Relaxed crystal structures

RbInSn (P4/nmm), relaxed in r2SCAN:
{"group": "P4/nmm", "origin": 2, "cell": {"a": 4.93, "c": 8.909}, "sites": [["Rb", "2c", 0.25, 0.25, 0.6582], ["In", "2a", 0.75, 0.25, 0], ["Sn", "2c", 0.25, 0.25, 0.2004]]}

KInSn (Pnma), relaxed in r2SCAN:
{"group": "Pnma", "cell": {"a": 8.711, "b": 5.132, "c": 8.437}, "sites": [["K", "4c", -0.0002, 0.25, 0.6784], ["In", "4c", 0.1653, 0.25, 0.0903], ["Sn", "4c", 0.8221, 0.25, 0.0958]]}
